Relaxed point defects in GeSi7 (R-3m)

Each is one defect in a periodic cell, named by the atoms that it adds and removes. Nearby atoms may have rearranged, and its site needn't be the most stable one. Unless it was free, the lattice is the bulk crystal's, which may come from another functional.

One Ge vacancy (Ge13Si98, charge +2), loosely relaxed in r2SCAN:
111
Lattice="9.67 3.3498 0 1.934 10.0494 0 1.934 1.1166 25.2569" pbc="T T T"
Ge 2.062 3.311 1.211
Ge 6.002 3.378 1.229
Ge 7.87 6.595 1.235
Ge 3.776 6.815 1.209
Ge 5.669 10.029 1.213
Ge 9.665 10.06 1.211
Si 3.206 9.263 1.976
Si 3.994 2.202 2.083
Si 9.852 5.39 2.078
Si 1.897 5.554 2.076
Si 5.782 5.658 2.056
Si 7.67 8.896 2.063
Si 9.966 12.289 2.075
Si 3.749 8.995 4.339
Si 3.874 2.241 4.422
Si 1.919 5.584 4.417
Si 5.781 5.605 4.395
Si 9.68 5.559 4.42
Si 7.71 8.936 4.396
Si 9.687 12.293 4.424
Si 5.741 7.852 5.112
Si 1.941 1.13 5.217
Si 3.867 4.476 5.191
Si 7.727 4.481 5.185
Si 1.918 7.814 5.226
Si 9.655 7.822 5.166
Si 7.741 11.169 5.176
Si 3.85 4.471 7.546
Si 7.713 4.474 7.545
Si 5.748 7.842 7.497
Si 9.643 7.805 7.531
Si 7.734 11.171 7.54
Si 1.924 1.12 7.565
Si 11.59 11.166 7.573
Si 1.922 3.354 8.32
Si 5.792 3.352 8.321
Si 3.863 6.7 8.324
Si 7.702 6.714 8.288
Si 9.661 10.042 8.314
Si 5.802 10.054 8.314
Si 11.593 13.406 8.322
Si 5.785 3.348 10.68
Si 1.913 3.352 10.676
Si 3.855 6.7 10.679
Si 7.706 6.707 10.659
Si 9.653 10.042 10.675
Si 5.79 10.051 10.674
Si 11.585 13.401 10.678
Si 3.859 2.233 11.45
Si 9.653 5.586 11.441
Si 3.864 8.932 11.446
Si 9.663 12.276 11.446
Si 1.93 5.581 11.45
Si 5.796 5.58 11.451
Si 7.728 8.931 11.45
Si 3.855 2.233 13.811
Si 5.791 5.581 13.811
Si 9.653 5.584 13.805
Si 3.858 8.931 13.805
Si 7.724 8.931 13.809
Si 11.591 8.933 13.808
Si 9.658 12.277 13.807
Si 1.929 1.112 14.579
Si 3.865 4.466 14.583
Si 7.732 4.458 14.581
Si 5.803 7.812 14.584
Si 9.668 7.813 14.581
Si 7.733 11.163 14.581
Si 11.606 11.162 14.581
Si 1.928 1.111 16.943
Si 3.864 4.467 16.947
Si 7.73 4.461 16.944
Si 5.803 7.81 16.944
Si 9.667 7.816 16.94
Si 7.735 11.161 16.943
Si 11.601 11.161 16.94
Si 1.939 3.343 17.709
Si 5.801 3.342 17.72
Si 3.878 6.701 17.72
Si 7.752 6.69 17.715
Si 5.81 10.042 17.713
Si 9.679 10.044 17.718
Si 11.607 13.391 17.713
Si 5.814 3.351 20.088
Si 3.879 6.688 20.085
Si 7.746 6.694 20.078
Si 11.612 6.7 20.073
Si 5.82 10.035 20.079
Si 9.679 10.042 20.074
Si 11.601 13.389 20.076
Si 3.872 2.219 20.829
Si 9.701 5.566 20.833
Si 3.881 8.938 20.828
Si 5.828 5.583 20.865
Si 7.765 8.918 20.857
Si 11.623 8.927 20.855
Si 9.679 12.267 20.862
Si 3.934 2.25 23.207
Si 5.837 5.574 23.218
Si 9.669 5.584 23.214
Si 3.882 8.873 23.203
Si 7.759 8.918 23.204
Si 11.62 8.909 23.201
Si 9.695 12.271 23.211
Ge 3.921 11.144 23.84
Ge 7.77 4.442 24.046
Ge 3.906 4.476 24.029
Ge 5.835 7.81 24.031
Ge 9.705 7.805 24.046
Ge 7.767 11.142 24.028
Ge 11.618 11.135 24.027

One interstitial Ge atom (Ge15Si98, charge -1, atomic moments summing to 0.3 μB), loosely relaxed in r2SCAN:
113
Lattice="9.67 3.3498 0 1.934 10.0494 0 1.934 1.1166 25.2569" pbc="T T T"
Ge 8.577 10.679 0.526
Ge 1.901 3.289 1.194
Ge 5.714 3.46 1.215
Ge 3.828 6.743 1.192
Ge 7.733 6.7 1.191
Ge 5.725 10.042 1.204
Ge 11.544 13.398 1.192
Si 3.852 2.225 2.047
Si 9.644 5.565 2.044
Si 2.067 5.461 2.1
Si 5.763 5.683 2.061
Si 3.791 8.94 2.061
Si 7.658 8.887 2.072
Si 9.599 12.406 2.088
Ge 9.804 9.989 2.681
Si 3.865 2.222 4.403
Si 5.801 5.608 4.418
Si 9.664 5.58 4.402
Si 3.85 8.927 4.414
Si 7.736 8.915 4.434
Si 9.657 12.318 4.446
Si 2.024 5.523 4.467
Si 1.935 1.11 5.174
Si 3.939 4.423 5.246
Si 7.733 4.506 5.213
Si 1.934 7.796 5.183
Si 5.794 7.816 5.218
Si 9.707 7.801 5.188
Si 7.735 11.162 5.183
Si 1.931 1.114 7.533
Si 9.674 7.805 7.543
Si 7.728 11.165 7.538
Si 11.602 11.164 7.538
Si 3.893 4.448 7.582
Si 7.732 4.488 7.558
Si 5.787 7.813 7.563
Si 1.948 3.34 8.32
Si 5.83 3.338 8.341
Si 3.871 6.688 8.329
Si 7.741 6.708 8.332
Si 5.806 10.047 8.319
Si 9.676 10.043 8.306
Si 11.609 13.399 8.308
Si 1.926 3.344 10.669
Si 5.804 3.342 10.684
Si 3.855 6.693 10.673
Si 7.728 6.706 10.677
Si 5.792 10.05 10.67
Si 9.66 10.047 10.659
Si 11.597 13.396 10.661
Si 3.87 2.229 11.445
Si 1.929 5.576 11.438
Si 5.805 5.579 11.441
Si 9.67 5.577 11.439
Si 3.868 8.926 11.438
Si 7.737 8.934 11.443
Si 9.679 12.274 11.445
Si 3.853 2.233 13.792
Si 5.787 5.58 13.789
Si 9.657 5.579 13.788
Si 3.853 8.927 13.787
Si 7.72 8.935 13.791
Si 11.582 8.93 13.787
Si 9.663 12.28 13.792
Si 1.929 1.107 14.558
Si 3.857 4.466 14.557
Si 7.732 4.462 14.563
Si 5.797 7.81 14.562
Si 9.66 7.809 14.563
Si 7.734 11.166 14.56
Si 11.601 11.158 14.568
Si 1.916 1.106 16.904
Si 3.839 4.468 16.903
Si 7.716 4.464 16.913
Si 5.781 7.811 16.913
Si 9.646 7.811 16.912
Si 7.721 11.167 16.906
Si 11.586 11.161 16.919
Si 1.921 3.334 17.671
Si 5.78 3.352 17.667
Si 3.857 6.694 17.691
Si 7.724 6.693 17.692
Si 5.8 10.044 17.672
Si 9.659 10.041 17.686
Si 11.595 13.394 17.686
Si 5.755 3.36 20.01
Si 3.841 6.698 20.044
Si 7.708 6.693 20.047
Si 11.574 6.682 20.017
Si 5.789 10.047 20.018
Si 9.645 10.045 20.036
Si 11.573 13.398 20.036
Si 3.849 2.223 20.801
Si 5.778 5.578 20.819
Si 9.653 5.575 20.817
Si 3.865 8.939 20.788
Si 7.725 8.924 20.816
Si 11.587 8.904 20.79
Si 9.621 12.293 20.763
Si 3.847 2.204 23.15
Si 3.889 8.939 23.125
Si 11.6 8.859 23.127
Si 9.651 12.273 23.095
Si 5.779 5.576 23.168
Si 9.645 5.575 23.168
Si 7.724 8.924 23.166
Ge 11.657 11.105 23.79
Ge 1.916 1.103 23.989
Ge 3.872 4.427 23.989
Ge 7.725 4.453 23.992
Ge 5.804 7.811 23.992
Ge 9.668 7.803 23.99
Ge 7.731 11.152 23.98

One interstitial Si atom (Ge14Si99, charge +2), relaxed in r2SCAN:
113
Lattice="9.67 3.3498 0 1.934 10.0494 0 1.934 1.1166 25.2569" pbc="T T T"
Ge 5.792 3.314 1.145
Ge 2.008 3.367 1.147
Ge 7.734 6.748 1.15
Ge 9.696 9.946 1.148
Ge 3.815 6.746 1.167
Ge 5.82 10.047 1.181
Ge 11.662 13.368 1.154
Si 1.956 5.56 2.048
Si 5.77 5.609 2.017
Si 9.751 5.62 2.012
Si 9.71 12.18 2.004
Si 3.897 2.206 2.051
Si 3.914 8.936 2.055
Si 7.74 8.945 2.057
Si 7.764 4.44 2.83
Si 3.876 2.23 4.395
Si 1.947 5.569 4.395
Si 5.782 5.6 4.428
Si 9.717 5.596 4.422
Si 3.888 8.924 4.4
Si 7.753 8.934 4.402
Si 9.685 12.239 4.421
Si 1.968 1.095 5.2
Si 3.875 4.447 5.198
Si 1.981 7.794 5.194
Si 5.832 7.832 5.201
Si 9.691 7.826 5.199
Si 7.735 11.154 5.198
Si 7.755 4.458 5.292
Si 1.948 1.115 7.555
Si 3.878 4.462 7.554
Si 5.811 7.811 7.557
Si 9.684 7.81 7.554
Si 7.75 11.157 7.554
Si 11.617 11.157 7.551
Si 7.749 4.46 7.655
Si 1.955 3.342 8.328
Si 5.805 3.331 8.342
Si 3.89 6.69 8.327
Si 7.758 6.712 8.343
Si 5.824 10.042 8.328
Si 9.693 10.042 8.326
Si 11.645 13.38 8.34
Si 1.943 3.344 10.683
Si 5.808 3.341 10.694
Si 3.876 6.693 10.682
Si 7.745 6.699 10.695
Si 5.812 10.043 10.684
Si 9.681 10.044 10.682
Si 11.619 13.39 10.693
Si 3.883 2.223 11.456
Si 1.954 5.574 11.45
Si 5.82 5.575 11.452
Si 9.69 5.575 11.452
Si 3.892 8.921 11.456
Si 7.757 8.929 11.456
Si 9.691 12.273 11.453
Si 3.876 2.225 13.808
Si 5.81 5.576 13.804
Si 9.68 5.574 13.805
Si 3.88 8.924 13.807
Si 7.747 8.927 13.809
Si 11.614 8.926 13.804
Si 9.681 12.275 13.806
Si 1.953 1.105 14.572
Si 3.887 4.457 14.571
Si 7.755 4.457 14.57
Si 5.823 7.806 14.573
Si 9.691 7.805 14.571
Si 7.756 11.158 14.572
Si 11.625 11.155 14.572
Si 1.944 1.104 16.924
Si 3.877 4.457 16.924
Si 7.744 4.456 16.924
Si 5.815 7.806 16.925
Si 9.681 7.807 16.924
Si 7.747 11.157 16.924
Si 11.615 11.155 16.925
Si 1.954 3.335 17.687
Si 5.82 3.338 17.693
Si 3.891 6.688 17.691
Si 7.758 6.686 17.691
Si 5.823 10.037 17.69
Si 9.69 10.038 17.691
Si 11.622 13.386 17.689
Si 5.814 3.34 20.047
Si 3.878 6.688 20.045
Si 7.746 6.69 20.044
Si 11.616 6.687 20.039
Si 5.811 10.039 20.042
Si 9.677 10.038 20.044
Si 11.61 13.388 20.042
Si 3.888 2.219 20.807
Si 5.823 5.571 20.81
Si 9.692 5.571 20.801
Si 3.884 8.922 20.803
Si 7.752 8.92 20.812
Si 11.621 8.917 20.804
Si 9.69 12.268 20.811
Si 9.687 5.575 23.148
Si 3.893 2.225 23.156
Si 5.816 5.579 23.161
Si 3.878 8.919 23.151
Si 7.738 8.932 23.161
Si 11.619 8.92 23.151
Si 9.681 12.264 23.16
Ge 7.767 4.453 23.948
Ge 9.689 7.807 23.949
Ge 1.963 1.106 23.95
Ge 3.894 4.456 23.959
Ge 5.822 7.81 23.975
Ge 11.631 11.148 23.96
Ge 7.762 11.156 23.99
